Relaxed structures from a DFT study of N on C's site at the C core of the basal 90° Shockley partial in SiC (P63mc)

They can include metastable forms and reference structures, such as a clean host or a free molecule. Learned potentials proposed many of the starting structures, and made any amorphous part.

The defect in the dipole's cell (C447NSi448, net moment 1 μB), relaxed in r2SCAN:
896
Lattice="19.5527 -20.1928 -1.5565 17.7566 20.1928 1.5522 0 0 12.3107" pbc="T T T"
C 8.888 -5.484 -0.055
Si 8.879 -2.404 -0.119
C 17.578 -17.964 -0.01
Si 19.369 -17.341 -0.004
C 19.454 -15.448 -0.007
Si 15.939 -14.792 -0.009
Si 21.243 -14.824 -0.007
C 15.969 -12.901 -0.01
C 21.283 -12.921 -0.01
Si 14.205 -12.269 -0.011
Si 19.512 -12.287 -0.01
Si 24.854 -12.312 -0.017
C 14.203 -10.395 -0.013
C 19.521 -10.394 -0.012
C 24.866 -10.4 -0.013
Si 12.428 -9.781 -0.014
Si 17.743 -9.763 -0.012
Si 23.085 -9.756 -0.012
Si 28.433 -9.764 -0.016
C 12.41 -7.904 -0.02
C 17.721 -7.87 -0.013
C 23.077 -7.845 -0.011
C 28.442 -7.834 -0.009
Si 8.884 -7.339 -0.031
Si 14.17 -7.273 -0.015
Si 19.491 -7.24 -0.012
Si 24.859 -7.199 -0.009
Si 30.234 -7.208 -0.017
C 14.128 -5.395 -0.016
C 19.438 -5.35 -0.012
C 24.831 -5.287 -0.005
C 30.26 -5.29 -0.021
Si 5.404 -4.814 -0.01
Si 10.636 -4.835 -0.035
Si 15.875 -4.744 -0.014
Si 21.204 -4.706 -0.013
Si 32.08 -4.69 -0.01
Si 26.62 -4.619 0.03
C 10.625 -2.966 -0.047
C 5.484 -2.928 -0.001
C 15.775 -2.853 -0.011
C 21.09 -2.811 -0.016
C 32.161 -2.784 -0.015
Si 3.783 -2.24 0.023
Si 13.989 -2.247 -0.014
Si 19.271 -2.197 -0.012
Si 24.645 -2.116 0.009
Si 30.374 -2.107 -0.028
C 13.782 -0.361 0.003
C 19.065 -0.312 -0.01
C 36.007 -0.303 -0.002
C 26.565 -2.684 0.09
C 4.043 -0.348 0.085
Si 5.924 0.233 0.141
Si 27.172 0.539 0.369
Si 9.314 0.217 1.304
C 8.045 -3.065 1.419
Si 25.082 0.536 1.401
C 8.956 2.104 1.45
C 20.229 -17.98 1.539
C 22.119 -15.466 1.535
C 16.806 -15.43 1.529
Si 23.92 -14.853 1.528
Si 18.584 -14.806 1.53
C 13.326 -12.877 1.528
C 18.622 -12.91 1.528
C 23.954 -12.94 1.524
Si 16.856 -12.278 1.527
Si 22.179 -12.296 1.528
C 11.549 -10.403 1.526
C 16.859 -10.394 1.526
C 22.191 -10.395 1.527
C 27.54 -10.412 1.523
Si 9.773 -9.8 1.525
Si 15.084 -9.77 1.525
Si 20.409 -9.761 1.527
Si 25.761 -9.756 1.525
C 9.763 -7.934 1.514
C 15.062 -7.886 1.522
C 20.392 -7.861 1.527
C 25.763 -7.834 1.529
Si 11.524 -7.305 1.52
Si 16.824 -7.253 1.525
Si 22.168 -7.226 1.528
Si 27.549 -7.19 1.534
C 6.245 -5.466 1.527
C 11.498 -5.435 1.515
C 16.773 -5.368 1.525
C 22.121 -5.331 1.528
C 27.557 -5.269 1.546
Si 8.016 -4.895 1.483
Si 13.237 -4.773 1.52
Si 18.528 -4.724 1.526
Si 23.894 -4.676 1.531
Si 29.384 -4.657 1.533
C 13.154 -2.884 1.524
C 18.414 -2.831 1.526
C 23.779 -2.782 1.533
C 29.454 -2.759 1.533
Si 11.376 -2.29 1.512
Si 16.611 -2.214 1.529
Si 21.943 -2.175 1.528
Si 33.115 -2.173 1.529
C 11.124 -0.408 1.519
C 16.394 -0.329 1.543
C 21.699 -0.292 1.525
C 33.358 -0.28 1.503
Si 19.901 0.329 1.532
Si 35.159 0.337 1.528
Si 29.926 0.396 1.525
C 14.383 2.177 1.535
C 19.73 2.221 1.534
C 24.914 2.388 1.549
Si 10.748 2.745 1.506
Si 16.156 2.821 1.534
Si 21.473 2.866 1.535
Si 31.858 2.897 1.545
C 10.691 4.65 1.522
C 5.249 4.694 1.542
C 16.069 4.711 1.536
C 21.399 4.75 1.542
C 31.921 4.783 1.544
Si 7.057 5.303 1.514
Si 12.47 5.31 1.532
Si 17.84 5.355 1.538
Si 23.149 5.406 1.55
Si 28.427 5.462 1.548
C 7.078 7.226 1.528
C 12.444 7.222 1.537
C 17.799 7.25 1.541
C 23.12 7.284 1.547
C 28.427 7.327 1.543
Si 10.655 7.849 1.535
Si 16.013 7.868 1.54
Si 21.342 7.887 1.544
Si 26.652 7.92 1.549
C 10.658 9.768 1.54
C 16.006 9.763 1.543
C 21.328 9.765 1.543
C 26.644 9.782 1.54
Si 14.229 10.4 1.543
Si 19.557 10.395 1.544
Si 24.868 10.388 1.542
C 14.25 12.307 1.547
C 19.569 12.286 1.547
C 24.867 12.257 1.54
Si 16.038 12.928 1.548
Si 21.344 12.898 1.546
C 2.882 -2.873 1.553
Si 6.359 -2.366 1.555
Si 27.662 -2.092 1.607
C 1.338 -0.317 1.559
Si 3.144 0.301 1.58
Si 14.568 0.285 1.558
C 3.351 2.193 1.56
C 30.083 2.291 1.559
Si 5.181 2.792 1.556
Si 26.665 2.994 1.601
C 26.667 4.85 1.573
C 16.093 14.823 1.552
C 21.384 14.779 1.55
Si 17.888 15.449 1.554
C 18 17.345 1.562
Si 16.252 17.994 1.556
C 28.156 -0.238 1.737
C 6.728 -0.533 1.802
C 8.253 -0.54 2.576
Si 8.793 -2.364 2.939
C 8.877 -5.486 3.036
Si 10.612 -4.823 3.048
C 10.566 -2.928 3.049
Si 24.686 -2.12 3.041
C 24.416 -0.237 2.997
C 30.819 -0.248 3.015
Si 22.561 0.361 3.043
Si 7.936 2.724 2.995
C 7.953 4.643 3.036
C 17.573 -17.963 3.069
Si 19.364 -17.34 3.074
C 19.451 -15.446 3.07
Si 15.949 -14.778 3.069
Si 21.24 -14.822 3.071
C 15.976 -12.893 3.068
C 21.282 -12.92 3.067
Si 14.208 -12.271 3.068
Si 19.511 -12.286 3.068
Si 24.855 -12.313 3.061
C 14.205 -10.397 3.065
C 19.52 -10.394 3.067
C 24.867 -10.4 3.065
Si 12.43 -9.785 3.062
Si 17.741 -9.764 3.066
Si 23.085 -9.757 3.066
Si 28.433 -9.763 3.065
C 12.414 -7.913 3.054
C 17.72 -7.871 3.064
C 23.077 -7.846 3.066
C 28.442 -7.833 3.074
Si 8.882 -7.342 3.054
Si 14.171 -7.276 3.058
Si 19.49 -7.241 3.065
Si 24.86 -7.201 3.067
Si 30.234 -7.208 3.075
C 14.129 -5.398 3.056
C 19.436 -5.351 3.065
C 24.833 -5.29 3.067
C 30.262 -5.29 3.084
Si 5.401 -4.822 3.078
Si 15.872 -4.742 3.062
Si 21.201 -4.708 3.066
Si 32.086 -4.698 3.075
Si 26.623 -4.622 3.075
C 5.482 -2.946 3.096
C 15.767 -2.849 3.065
C 21.083 -2.815 3.065
C 32.181 -2.802 3.08
C 26.574 -2.689 3.077
Si 3.775 -2.249 3.095
Si 13.973 -2.245 3.068
Si 19.267 -2.198 3.065
Si 30.412 -2.111 3.07
C 3.961 -0.351 3.125
C 13.693 -0.364 3.113
C 19.052 -0.314 3.062
C 35.996 -0.301 3.079
Si 11.815 0.222 3.14
Si 0.498 0.321 3.1
Si 17.252 0.312 3.069
Si 32.561 0.362 3.054
C 6.064 2.129 3.084
C 11.662 2.119 3.073
C 17.074 2.205 3.069
C 22.359 2.248 3.076
C 32.709 2.257 3.078
C 27.528 2.379 3.147
Si 2.486 2.83 3.1
Si 13.456 2.781 3.076
Si 18.829 2.844 3.07
Si 24.074 2.931 3.098
Si 34.484 2.873 3.079
Si 29.278 3.002 3.093
C 13.378 4.679 3.073
C 18.744 4.731 3.076
C 24.033 4.803 3.099
C 29.301 4.855 3.083
Si 9.76 5.273 3.062
Si 15.159 5.334 3.076
Si 20.503 5.374 3.079
Si 25.785 5.448 3.107
Si 31.07 5.44 3.083
C 9.759 7.203 3.072
C 15.123 7.237 3.079
C 20.464 7.263 3.082
C 25.771 7.315 3.091
Si 7.979 7.859 3.071
Si 13.333 7.858 3.078
Si 18.684 7.878 3.08
Si 23.995 7.906 3.086
Si 29.311 7.925 3.082
C 13.331 9.764 3.081
C 18.671 9.764 3.082
C 23.983 9.772 3.081
Si 11.553 10.416 3.08
Si 16.898 10.398 3.082
Si 22.209 10.389 3.083
C 11.567 12.341 3.085
C 16.916 12.296 3.086
C 22.212 12.267 3.084
Si 13.365 12.949 3.084
Si 18.697 12.917 3.087
Si 23.985 12.864 3.08
C 18.749 14.807 3.092
C 13.41 14.85 3.087
Si 20.534 15.426 3.092
Si 15.219 15.466 3.09
C 15.325 17.365 3.092
Si 18.906 17.979 3.102
Si 5.753 0.237 3.176
Si 27.877 0.566 3.442
Si 8.315 0.209 4.349
C 8.05 -3.012 4.524
Si 29.97 0.543 4.473
C 8.791 2.078 4.522
C 20.227 -17.977 4.612
Si 22.034 -17.358 4.618
C 22.118 -15.463 4.609
C 16.804 -15.432 4.608
Si 18.583 -14.808 4.61
Si 23.918 -14.849 4.603
C 13.323 -12.885 4.607
C 18.622 -12.911 4.607
C 23.953 -12.938 4.6
Si 16.856 -12.278 4.607
Si 22.178 -12.295 4.605
C 11.551 -10.404 4.603
C 16.859 -10.394 4.606
C 22.191 -10.394 4.605
C 27.539 -10.413 4.601
Si 9.774 -9.806 4.601
Si 15.083 -9.769 4.603
Si 20.409 -9.76 4.605
Si 25.761 -9.756 4.604
C 9.766 -7.944 4.59
C 15.06 -7.885 4.6
C 20.394 -7.859 4.604
C 25.761 -7.832 4.607
Si 11.526 -7.316 4.589
Si 16.823 -7.253 4.602
Si 22.171 -7.223 4.605
Si 27.544 -7.18 4.613
C 6.253 -5.465 4.608
C 11.505 -5.452 4.58
C 16.771 -5.368 4.601
C 22.127 -5.325 4.604
C 27.535 -5.245 4.625
Si 8.016 -4.871 4.57
Si 13.246 -4.792 4.597
Si 18.527 -4.725 4.603
Si 23.905 -4.669 4.604
Si 29.339 -4.606 4.609
C 2.882 -2.867 4.634
C 13.179 -2.912 4.601
C 18.414 -2.832 4.603
C 23.813 -2.766 4.595
C 29.337 -2.631 4.605
Si 11.409 -2.36 4.618
Si 6.366 -2.301 4.631
Si 16.613 -2.215 4.603
Si 21.955 -2.173 4.596
Si 33.125 -2.174 4.611
C 1.351 -0.317 4.649
C 16.411 -0.329 4.605
C 21.702 -0.292 4.572
C 33.357 -0.281 4.609
Si 14.598 0.288 4.614
Si 19.903 0.329 4.589
Si 35.155 0.338 4.62
Si 25.122 0.388 4.597
C 3.364 2.188 4.645
C 14.403 2.181 4.606
C 19.726 2.221 4.607
C 24.961 2.286 4.63
C 30.141 2.393 4.622
Si 10.683 2.679 4.594
Si 5.199 2.782 4.641
Si 16.167 2.825 4.608
Si 21.467 2.866 4.611
Si 31.892 2.94 4.619
C 10.656 4.615 4.606
C 5.255 4.687 4.623
C 16.075 4.714 4.613
C 21.397 4.752 4.618
C 26.664 4.836 4.649
C 31.941 4.812 4.62
Si 7.063 5.294 4.596
Si 12.454 5.293 4.61
Si 17.844 5.357 4.615
Si 23.143 5.418 4.626
Si 28.427 5.451 4.632
C 7.081 7.221 4.608
C 12.436 7.213 4.614
C 17.801 7.251 4.619
C 23.116 7.292 4.624
C 28.427 7.32 4.624
Si 10.653 7.851 4.612
Si 16.015 7.87 4.617
Si 21.34 7.89 4.622
Si 26.652 7.918 4.627
C 10.657 9.769 4.618
C 16.007 9.764 4.62
C 21.326 9.766 4.622
C 26.644 9.779 4.617
Si 14.229 10.403 4.62
Si 19.556 10.396 4.622
Si 24.868 10.385 4.62
C 14.249 12.31 4.623
C 19.568 12.285 4.625
C 24.865 12.254 4.618
Si 16.038 12.929 4.625
Si 21.343 12.896 4.625
C 16.092 14.824 4.628
C 21.382 14.776 4.63
Si 17.888 15.45 4.631
C 17.998 17.349 4.639
Si 16.249 17.995 4.634
Si 27.382 -2.064 4.673
C 6.569 -0.404 4.727
Si 3.17 0.298 4.68
Si 26.671 2.975 4.675
C 11.016 -0.531 4.818
C 26.897 -0.232 4.798
C 9.477 -0.555 5.546
Si 8.971 -2.386 5.99
C 17.577 -17.964 6.145
C 19.454 -15.448 6.149
Si 15.939 -14.792 6.146
Si 21.242 -14.823 6.149
C 15.97 -12.901 6.145
C 21.283 -12.92 6.145
Si 14.206 -12.27 6.144
Si 19.512 -12.286 6.145
Si 24.853 -12.312 6.139
C 14.204 -10.396 6.142
C 19.521 -10.394 6.144
C 24.866 -10.4 6.142
Si 12.429 -9.783 6.142
Si 17.742 -9.763 6.143
Si 23.084 -9.756 6.143
Si 28.433 -9.763 6.14
C 12.41 -7.908 6.137
C 17.721 -7.87 6.141
C 23.077 -7.845 6.144
C 28.442 -7.834 6.146
Si 8.882 -7.352 6.126
Si 14.171 -7.277 6.14
Si 19.491 -7.24 6.142
Si 24.859 -7.199 6.146
Si 30.234 -7.207 6.138
C 8.889 -5.503 6.103
C 14.13 -5.4 6.14
C 19.439 -5.35 6.141
C 30.26 -5.29 6.135
Si 10.643 -4.883 6.136
Si 5.404 -4.814 6.145
Si 15.876 -4.746 6.141
Si 21.204 -4.706 6.142
Si 32.08 -4.69 6.145
C 10.653 -3.053 6.143
C 15.778 -2.855 6.144
C 21.091 -2.811 6.137
C 32.161 -2.784 6.141
Si 13.994 -2.251 6.143
Si 19.273 -2.197 6.139
Si 30.374 -2.107 6.127
C 19.072 -0.312 6.137
C 24.237 -0.261 6.1
C 30.64 -0.215 6.08
Si 17.264 0.313 6.141
Si 22.495 0.351 6.123
Si 32.494 0.373 6.126
C 11.697 2.12 6.13
C 17.078 2.205 6.147
C 22.349 2.247 6.147
Si 7.954 2.72 6.108
Si 13.474 2.795 6.139
Si 18.833 2.843 6.149
C 7.959 4.642 6.134
C 13.386 4.688 6.148
Si 9.762 5.277 6.144
Si 7.979 7.86 6.149
Si 19.368 -17.341 6.152
C 24.831 -5.287 6.15
Si 26.62 -4.619 6.185
C 5.482 -2.928 6.155
C 26.565 -2.684 6.245
Si 3.781 -2.239 6.179
Si 24.645 -2.116 6.164
C 13.798 -0.363 6.157
C 4.041 -0.346 6.242
C 36.004 -0.303 6.153
Si 12 0.23 6.201
Si 0.49 0.323 6.173
C 6.096 2.141 6.199
C 32.697 2.259 6.157
C 27.516 2.356 6.226
Si 24.068 2.936 6.152
Si 29.269 2.95 6.176
Si 34.48 2.87 6.161
C 18.745 4.73 6.154
C 24.03 4.805 6.158
C 29.294 4.823 6.169
Si 15.164 5.339 6.15
Si 20.504 5.374 6.158
Si 25.784 5.445 6.181
Si 31.064 5.429 6.161
C 9.76 7.206 6.151
C 15.125 7.24 6.155
C 20.465 7.262 6.16
C 25.771 7.313 6.168
Si 13.335 7.858 6.153
Si 18.685 7.878 6.158
Si 23.995 7.904 6.164
Si 29.312 7.925 6.16
C 13.333 9.763 6.157
C 18.672 9.765 6.16
C 23.983 9.771 6.16
Si 11.555 10.412 6.158
Si 16.898 10.398 6.16
Si 22.21 10.39 6.161
C 11.573 12.33 6.163
C 16.916 12.297 6.164
C 22.215 12.269 6.162
Si 13.367 12.947 6.164
Si 18.697 12.918 6.165
Si 23.989 12.864 6.159
C 13.415 14.847 6.169
C 18.749 14.808 6.169
Si 20.534 15.429 6.171
Si 15.222 15.465 6.169
C 15.331 17.364 6.173
Si 18.906 17.98 6.183
Si 5.918 0.244 6.306
Si 27.172 0.539 6.525
Si 9.424 0.202 7.392
C 8.07 -3.027 7.537
Si 8.027 -4.875 7.622
Si 25.082 0.536 7.556
C 8.976 2.09 7.584
C 20.229 -17.98 7.694
Si 22.037 -17.362 7.7
C 22.119 -15.466 7.69
C 16.806 -15.43 7.685
Si 23.919 -14.852 7.684
Si 18.584 -14.806 7.686
C 13.326 -12.878 7.684
C 18.623 -12.91 7.684
C 23.953 -12.94 7.68
Si 16.856 -12.278 7.683
Si 22.178 -12.295 7.683
C 11.55 -10.404 7.683
C 16.86 -10.395 7.681
C 22.191 -10.395 7.683
C 27.54 -10.412 7.679
Si 9.773 -9.803 7.682
Si 15.084 -9.771 7.681
Si 20.409 -9.761 7.683
Si 25.761 -9.757 7.681
C 9.765 -7.938 7.672
C 15.063 -7.888 7.679
C 20.392 -7.861 7.682
C 25.763 -7.834 7.684
Si 11.528 -7.315 7.684
Si 16.825 -7.254 7.68
Si 22.168 -7.226 7.683
Si 27.549 -7.189 7.69
C 6.254 -5.457 7.68
C 11.508 -5.451 7.687
C 16.776 -5.37 7.679
C 22.121 -5.331 7.683
C 27.557 -5.269 7.701
Si 13.245 -4.781 7.679
Si 18.531 -4.726 7.68
Si 23.894 -4.676 7.686
Si 29.384 -4.657 7.688
C 2.878 -2.873 7.705
C 13.176 -2.892 7.684
C 18.423 -2.833 7.679
C 23.779 -2.782 7.688
C 29.454 -2.759 7.689
Si 6.368 -2.358 7.698
Si 11.406 -2.306 7.67
Si 16.625 -2.216 7.68
Si 21.943 -2.175 7.682
Si 33.114 -2.173 7.685
C 11.191 -0.419 7.74
C 1.331 -0.317 7.712
C 16.432 -0.329 7.683
C 21.699 -0.293 7.679
C 33.357 -0.28 7.658
Si 3.135 0.303 7.731
Si 14.629 0.29 7.69
Si 19.902 0.329 7.685
Si 35.157 0.337 7.683
Si 29.926 0.396 7.68
C 3.348 2.195 7.714
C 14.4 2.182 7.684
C 19.73 2.221 7.689
C 30.083 2.29 7.714
C 24.913 2.388 7.704
Si 10.766 2.749 7.667
Si 5.178 2.799 7.711
Si 16.167 2.826 7.687
Si 21.473 2.866 7.69
Si 31.858 2.897 7.701
C 5.247 4.698 7.698
C 10.694 4.653 7.683
C 16.075 4.715 7.69
C 21.399 4.75 7.698
C 26.667 4.849 7.729
C 31.921 4.783 7.7
Si 7.057 5.303 7.671
Si 12.474 5.314 7.688
Si 17.844 5.357 7.693
Si 23.149 5.405 7.705
Si 28.427 5.462 7.704
C 7.078 7.226 7.685
C 12.445 7.224 7.692
C 17.8 7.252 7.696
C 23.12 7.284 7.703
C 28.427 7.327 7.698
Si 10.656 7.851 7.691
Si 16.015 7.87 7.695
Si 21.343 7.888 7.7
Si 26.652 7.919 7.705
C 10.658 9.769 7.696
C 16.007 9.764 7.698
C 21.328 9.765 7.699
C 26.644 9.779 7.696
Si 14.229 10.4 7.698
Si 19.557 10.396 7.7
Si 24.867 10.384 7.698
C 14.25 12.307 7.702
C 19.57 12.286 7.703
C 24.865 12.251 7.696
Si 16.038 12.928 7.703
Si 21.345 12.898 7.702
C 16.092 14.823 7.707
C 21.385 14.779 7.706
Si 17.887 15.449 7.709
C 17.997 17.345 7.717
Si 16.25 17.995 7.712
Si 27.662 -2.092 7.762
Si 26.664 2.994 7.756
C 6.746 -0.524 7.936
C 28.156 -0.238 7.893
C 8.288 -0.531 8.665
Si 8.802 -2.355 9.082
Si 7.946 2.706 9.14
C 17.573 -17.963 9.225
Si 19.365 -17.34 9.23
C 19.451 -15.447 9.226
Si 15.949 -14.779 9.224
Si 21.24 -14.822 9.226
C 15.976 -12.893 9.223
C 21.282 -12.92 9.223
Si 14.208 -12.272 9.224
Si 19.511 -12.287 9.223
Si 24.856 -12.314 9.216
C 14.206 -10.398 9.222
C 19.52 -10.394 9.222
C 24.868 -10.401 9.22
Si 12.431 -9.786 9.221
Si 17.742 -9.764 9.221
Si 23.085 -9.757 9.221
Si 28.433 -9.763 9.22
C 12.417 -7.915 9.217
C 17.72 -7.872 9.22
C 23.077 -7.846 9.222
C 28.442 -7.833 9.229
Si 8.883 -7.332 9.205
Si 14.174 -7.276 9.217
Si 19.49 -7.241 9.221
Si 24.859 -7.201 9.223
Si 30.234 -7.208 9.231
C 8.88 -5.47 9.183
C 14.136 -5.399 9.214
C 19.437 -5.352 9.221
C 24.833 -5.29 9.223
C 30.262 -5.29 9.24
Si 5.402 -4.82 9.227
Si 10.618 -4.81 9.209
Si 15.88 -4.745 9.218
Si 21.202 -4.708 9.221
Si 32.086 -4.698 9.231
Si 26.623 -4.621 9.23
C 5.481 -2.944 9.236
C 10.576 -2.903 9.209
C 15.788 -2.854 9.219
C 21.085 -2.816 9.221
C 32.181 -2.802 9.236
C 26.573 -2.688 9.233
Si 3.773 -2.249 9.242
Si 14.006 -2.244 9.219
Si 19.27 -2.199 9.221
Si 24.685 -2.12 9.197
Si 30.412 -2.111 9.226
C 13.806 -0.358 9.226
C 19.058 -0.315 9.218
C 35.995 -0.301 9.235
C 24.414 -0.237 9.153
C 30.818 -0.248 9.171
Si 17.263 0.312 9.225
Si 22.559 0.36 9.199
Si 32.561 0.362 9.209
C 6.066 2.131 9.231
C 11.692 2.102 9.23
C 17.078 2.205 9.225
C 22.358 2.247 9.232
C 32.709 2.257 9.234
Si 13.474 2.786 9.23
Si 18.831 2.844 9.226
Si 34.484 2.873 9.235
Si 29.278 3.002 9.249
C 7.957 4.632 9.189
C 13.385 4.681 9.227
C 18.745 4.731 9.231
C 29.301 4.855 9.239
Si 9.761 5.272 9.217
Si 15.164 5.336 9.231
Si 20.504 5.375 9.235
Si 31.071 5.44 9.238
C 9.759 7.202 9.228
C 15.124 7.238 9.234
C 20.465 7.263 9.237
C 25.771 7.314 9.247
Si 7.979 7.859 9.226
Si 13.334 7.858 9.234
Si 18.685 7.878 9.236
Si 23.995 7.906 9.242
Si 29.311 7.924 9.238
C 13.332 9.765 9.237
C 18.672 9.765 9.238
C 23.984 9.772 9.238
Si 11.553 10.416 9.236
Si 16.898 10.398 9.238
Si 22.211 10.391 9.238
C 11.568 12.341 9.24
C 16.916 12.296 9.241
C 22.215 12.271 9.24
Si 13.365 12.95 9.24
Si 18.697 12.917 9.242
Si 23.989 12.869 9.234
C 18.748 14.806 9.247
C 13.409 14.85 9.242
Si 20.533 15.426 9.246
Si 15.219 15.467 9.245
C 15.324 17.365 9.248
C 3.954 -0.351 9.267
Si 5.743 0.244 9.302
Si 11.986 0.215 9.268
Si 0.497 0.321 9.256
C 27.528 2.379 9.303
Si 24.074 2.931 9.254
C 24.033 4.803 9.255
Si 25.784 5.448 9.262
Si 18.902 17.979 9.256
Si 27.877 0.566 9.598
Si 8.309 0.204 10.503
Si 29.969 0.543 10.628
C 9.766 -7.935 10.744
Si 11.526 -7.306 10.747
C 11.506 -5.436 10.738
Si 8.011 -4.864 10.717
Si 13.249 -4.781 10.75
C 8.038 -3.008 10.664
C 13.182 -2.903 10.748
Si 11.429 -2.286 10.742
C 21.7 -0.293 10.73
Si 19.9 0.328 10.749
C 8.805 2.061 10.675
Si 10.69 2.667 10.736
Si 7.065 5.288 10.749
C 20.229 -17.978 10.768
Si 22.036 -17.36 10.774
C 22.119 -15.465 10.764
C 16.804 -15.432 10.764
Si 23.919 -14.852 10.758
Si 18.583 -14.808 10.766
C 13.323 -12.884 10.763
C 18.622 -12.911 10.763
C 23.954 -12.94 10.755
Si 16.856 -12.278 10.763
Si 22.179 -12.296 10.76
C 11.55 -10.403 10.759
C 16.859 -10.394 10.761
C 22.191 -10.395 10.76
C 27.539 -10.414 10.755
Si 9.774 -9.8 10.756
Si 15.084 -9.769 10.76
Si 20.41 -9.76 10.76
Si 25.761 -9.756 10.759
C 15.062 -7.885 10.758
C 20.394 -7.859 10.76
C 25.761 -7.832 10.762
Si 16.825 -7.253 10.759
Si 22.171 -7.223 10.761
Si 27.544 -7.181 10.768
C 6.25 -5.462 10.76
C 16.774 -5.369 10.759
C 22.127 -5.325 10.76
C 27.535 -5.245 10.78
Si 18.529 -4.726 10.76
Si 23.905 -4.669 10.76
Si 29.339 -4.606 10.765
C 2.885 -2.866 10.786
C 18.419 -2.833 10.761
C 23.813 -2.766 10.751
C 29.337 -2.631 10.761
Si 6.354 -2.3 10.77
Si 16.621 -2.217 10.762
Si 21.954 -2.173 10.753
Si 33.125 -2.174 10.767
Si 27.381 -2.064 10.828
N 11.397 -0.51 10.764
C 6.532 -0.404 10.837
C 1.353 -0.318 10.803
C 16.427 -0.331 10.767
C 33.358 -0.281 10.765
Si 3.174 0.295 10.832
Si 14.624 0.285 10.772
Si 35.156 0.338 10.777
Si 25.122 0.388 10.753
C 3.366 2.187 10.798
C 14.409 2.178 10.764
C 19.725 2.22 10.765
C 24.96 2.286 10.786
C 30.141 2.393 10.777
Si 5.202 2.777 10.794
Si 16.171 2.825 10.766
Si 21.466 2.866 10.768
Si 31.891 2.939 10.775
Si 26.671 2.975 10.83
C 10.658 4.607 10.756
C 5.256 4.684 10.778
C 16.076 4.713 10.768
C 21.396 4.752 10.774
C 26.664 4.836 10.804
C 31.941 4.812 10.776
Si 12.454 5.289 10.764
Si 17.844 5.357 10.771
Si 23.143 5.418 10.782
Si 28.427 5.452 10.787
C 7.081 7.217 10.762
C 12.436 7.21 10.769
C 17.801 7.251 10.774
C 23.116 7.292 10.78
C 28.427 7.321 10.779
Si 10.653 7.85 10.767
Si 16.015 7.869 10.773
Si 21.34 7.891 10.777
Si 26.652 7.919 10.783
C 10.658 9.769 10.773
C 16.007 9.764 10.776
C 21.327 9.767 10.777
C 26.644 9.78 10.774
Si 14.229 10.402 10.775
Si 19.556 10.396 10.777
Si 24.869 10.388 10.775
C 14.249 12.31 10.779
C 19.569 12.286 10.78
C 24.868 12.259 10.772
Si 16.038 12.929 10.78
Si 21.343 12.897 10.78
C 16.092 14.824 10.784
C 21.382 14.777 10.783
Si 17.888 15.45 10.786
C 17.998 17.349 10.794
Si 16.248 17.995 10.79
C 26.896 -0.232 10.953
C 8.944 -0.582 12.014
C 30.641 -0.215 12.235
C 24.237 -0.261 12.256
Si 11.968 0.213 12.281
Si 0.495 0.322 12.329
Si 17.253 0.311 12.311
Si 22.494 0.351 12.28
Si 32.495 0.373 12.282
C 11.681 2.098 12.266
C 17.074 2.204 12.308
C 22.349 2.247 12.303
C 32.698 2.259 12.312
Si 7.953 2.712 12.264
Si 13.466 2.783 12.291
Si 18.83 2.841 12.307
Si 24.068 2.936 12.307
Si 34.48 2.87 12.317
Si 29.269 2.95 12.331
C 7.96 4.637 12.286
C 13.381 4.679 12.303
C 18.744 4.729 12.31
C 24.03 4.805 12.313
C 29.294 4.824 12.325
Si 9.761 5.273 12.294
Si 15.161 5.334 12.306
Si 20.503 5.373 12.313
Si 25.784 5.446 12.336
Si 31.064 5.429 12.316
C 9.76 7.203 12.304
C 15.124 7.236 12.31
C 20.464 7.262 12.315
C 25.771 7.313 12.323
Si 7.979 7.858 12.303
Si 13.334 7.856 12.308
Si 18.684 7.878 12.314
Si 23.995 7.906 12.319
Si 29.311 7.926 12.316
C 13.333 9.762 12.312
C 18.671 9.764 12.316
C 23.984 9.773 12.315
Si 11.555 10.411 12.313
Si 16.898 10.398 12.316
Si 22.21 10.391 12.316
C 11.573 12.329 12.318
C 16.916 12.297 12.319
C 22.215 12.269 12.317
Si 13.368 12.947 12.32
Si 18.697 12.918 12.32
Si 23.989 12.867 12.313
C 13.415 14.847 12.324
C 18.749 14.808 12.324
Si 20.535 15.429 12.325
Si 15.222 15.465 12.324
C 15.331 17.364 12.329
Si 18.908 17.979 12.337
C 6.099 2.132 12.352
C 27.516 2.356 12.381
